Relaxed structures: PbTiO3/CaSnO3 on PbSn0.75Ti0.25O3(001)

Each layer is strained to the substrate's lattice, and an alloy is one ordered cell. In a superlattice, the layers' middles were held while the interfaces relaxed.

Bulk PbTiO3, strained in its (001) plane, started from a⁻a⁻c⁻ tilts (PbTiO3), relaxed in r2SCAN:
{"group": "Imma", "cell": {"a": 5.71, "b": 7.704, "c": 5.71}, "sites": [["O", "4e", 0, 0.25, 0.9707], ["O", "8g", 0.25, 0.0176, 0.25], ["Pb", "4e", 0, 0.25, 0.4928], ["Ti", "4a", 0, 0, 0]]}
